Relaxed structures: Sc2ZrPdPt2

Biaxial strain was applied to Sc2ZrPdPt2 in the (001) plane. Positive strain is tensile. Indices refer to the conventional cell of the ordered crystal (C2/c). The atoms and the rest of the lattice relaxed, so that the only stress is the imposed one.

Sc2ZrPdPt2 (C2/c), relaxed in HSE06:
{"group": "C2/c", "cell": {"a": 5.534, "b": 15.105, "c": 5.537, "beta": 103.92}, "sites": [["Pd", "4e", 0, 0.1094, 0.75], ["Pt", "4d", 0.25, 0.25, 0.5], ["Pt", "4e", 0, 0.3908, 0.75], ["Sc", "4e", 0, 0.0752, 0.25], ["Sc", "4e", 0, 0.4285, 0.25], ["Zr", "4c", 0.25, 0.25, 0]]}

Sc2ZrPdPt2 (C2/c), -1% biaxial strain in the (001) plane, relaxed in r2SCAN:
{"group": "C2/c", "cell": {"a": 5.479, "b": 14.956, "c": 5.584, "beta": 103.51}, "sites": [["Pd", "4e", 0, 0.1084, 0.75], ["Pt", "4d", 0.25, 0.25, 0.5], ["Pt", "4e", 0, 0.3923, 0.75], ["Sc", "4e", 0, 0.0747, 0.25], ["Sc", "4e", 0, 0.428, 0.25], ["Zr", "4c", 0.25, 0.25, 0]]}

Sc2ZrPdPt2 (C2/c), -1% biaxial strain in the (001) plane, relaxed in PBEsol:
{"group": "C2/c", "cell": {"a": 5.443, "b": 14.826, "c": 5.544, "beta": 103.5}, "sites": [["Pd", "4e", 0, 0.1086, 0.75], ["Pt", "4d", 0.25, 0.25, 0.5], ["Pt", "4e", 0, 0.3922, 0.75], ["Sc", "4e", 0, 0.0743, 0.25], ["Sc", "4e", 0, 0.4279, 0.25], ["Zr", "4c", 0.25, 0.25, 0]]}

Sc2ZrPdPt2 (C2/c), -1% biaxial strain in the (001) plane, relaxed in HSE06:
{"group": "C2/c", "cell": {"a": 5.479, "b": 14.955, "c": 5.582, "beta": 103.79}, "sites": [["Pd", "4e", 0, 0.1091, 0.75], ["Pt", "4d", 0.25, 0.25, 0.5], ["Pt", "4e", 0, 0.3912, 0.75], ["Sc", "4e", 0, 0.0752, 0.25], ["Sc", "4e", 0, 0.4281, 0.25], ["Zr", "4c", 0.25, 0.25, 0]]}

Sc2ZrPdPt2 (C2/c), +1% biaxial strain in the (001) plane, relaxed in r2SCAN:
{"group": "C2/c", "cell": {"a": 5.59, "b": 15.258, "c": 5.495, "beta": 103.82}, "sites": [["Pd", "4e", 0, 0.109, 0.75], ["Pt", "4d", 0.25, 0.25, 0.5], ["Pt", "4e", 0, 0.3916, 0.75], ["Sc", "4e", 0, 0.0748, 0.25], ["Sc", "4e", 0, 0.4287, 0.25], ["Zr", "4c", 0.25, 0.25, 0]]}

Sc2ZrPdPt2 (C2/c), +1% biaxial strain in the (001) plane, relaxed in PBEsol:
{"group": "C2/c", "cell": {"a": 5.554, "b": 15.125, "c": 5.461, "beta": 103.93}, "sites": [["Pd", "4e", 0, 0.1092, 0.75], ["Pt", "4d", 0.25, 0.25, 0.5], ["Pt", "4e", 0, 0.3916, 0.75], ["Sc", "4e", 0, 0.0745, 0.25], ["Sc", "4e", 0, 0.4285, 0.25], ["Zr", "4c", 0.25, 0.25, 0]]}

Sc2ZrPdPt2 (C2/c), +1% biaxial strain in the (001) plane, relaxed in HSE06:
{"group": "C2/c", "cell": {"a": 5.589, "b": 15.257, "c": 5.496, "beta": 104.04}, "sites": [["Pd", "4e", 0, 0.1098, 0.75], ["Pt", "4d", 0.25, 0.25, 0.5], ["Pt", "4e", 0, 0.3904, 0.75], ["Sc", "4e", 0, 0.0753, 0.25], ["Sc", "4e", 0, 0.4288, 0.25], ["Zr", "4c", 0.25, 0.25, 0]]}

Sc2ZrPdPt2 (C2/c), +2% biaxial strain in the (001) plane, relaxed in r2SCAN:
{"group": "C2/c", "cell": {"a": 5.646, "b": 15.41, "c": 5.456, "beta": 103.95}, "sites": [["Pd", "4e", 0, 0.1094, 0.75], ["Pt", "4d", 0.25, 0.25, 0.5], ["Pt", "4e", 0, 0.3913, 0.75], ["Sc", "4e", 0, 0.075, 0.25], ["Sc", "4e", 0, 0.429, 0.25], ["Zr", "4c", 0.25, 0.25, 0]]}

Sc2ZrPdPt2 (C2/c), +2% biaxial strain in the (001) plane, relaxed in PBEsol:
{"group": "C2/c", "cell": {"a": 5.609, "b": 15.275, "c": 5.425, "beta": 104.12}, "sites": [["Pd", "4e", 0, 0.1095, 0.75], ["Pt", "4d", 0.25, 0.25, 0.5], ["Pt", "4e", 0, 0.3912, 0.75], ["Sc", "4e", 0, 0.0746, 0.25], ["Sc", "4e", 0, 0.4288, 0.25], ["Zr", "4c", 0.25, 0.25, 0]]}

Sc2ZrPdPt2 (C2/c), +2% biaxial strain in the (001) plane, relaxed in HSE06:
{"group": "C2/c", "cell": {"a": 5.645, "b": 15.408, "c": 5.458, "beta": 104.17}, "sites": [["Pd", "4e", 0, 0.1102, 0.75], ["Pt", "4d", 0.25, 0.25, 0.5], ["Pt", "4e", 0, 0.39, 0.75], ["Sc", "4e", 0, 0.0755, 0.25], ["Sc", "4e", 0, 0.4289, 0.25], ["Zr", "4c", 0.25, 0.25, 0]]}

Sc2ZrPdPt2 (C2/c), +2% biaxial strain in the (001) plane, other dimensions held, relaxed in r2SCAN:
{"group": "C2/c", "cell": {"a": 5.646, "b": 15.41, "c": 5.544, "beta": 103.95}, "sites": [["Pd", "4e", 0, 0.1097, 0.75], ["Pt", "4d", 0.25, 0.25, 0.5], ["Pt", "4e", 0, 0.391, 0.75], ["Sc", "4e", 0, 0.0757, 0.25], ["Sc", "4e", 0, 0.4286, 0.25], ["Zr", "4c", 0.25, 0.25, 0]]}

Sc2ZrPdPt2 (C2/c), +2% biaxial strain in the (001) plane, other dimensions held, relaxed in PBEsol:
{"group": "C2/c", "cell": {"a": 5.609, "b": 15.275, "c": 5.507, "beta": 104.01}, "sites": [["Pd", "4e", 0, 0.1099, 0.75], ["Pt", "4d", 0.25, 0.25, 0.5], ["Pt", "4e", 0, 0.3909, 0.75], ["Sc", "4e", 0, 0.0752, 0.25], ["Sc", "4e", 0, 0.4284, 0.25], ["Zr", "4c", 0.25, 0.25, 0]]}

Sc2ZrPdPt2 (C2/c), +2% biaxial strain in the (001) plane, other dimensions held, relaxed in HSE06:
{"group": "C2/c", "cell": {"a": 5.645, "b": 15.408, "c": 5.543, "beta": 104.17}, "sites": [["Pd", "4e", 0, 0.1105, 0.75], ["Pt", "4d", 0.25, 0.25, 0.5], ["Pt", "4e", 0, 0.3898, 0.75], ["Sc", "4e", 0, 0.0763, 0.25], ["Sc", "4e", 0, 0.4286, 0.25], ["Zr", "4c", 0.25, 0.25, 0]]}
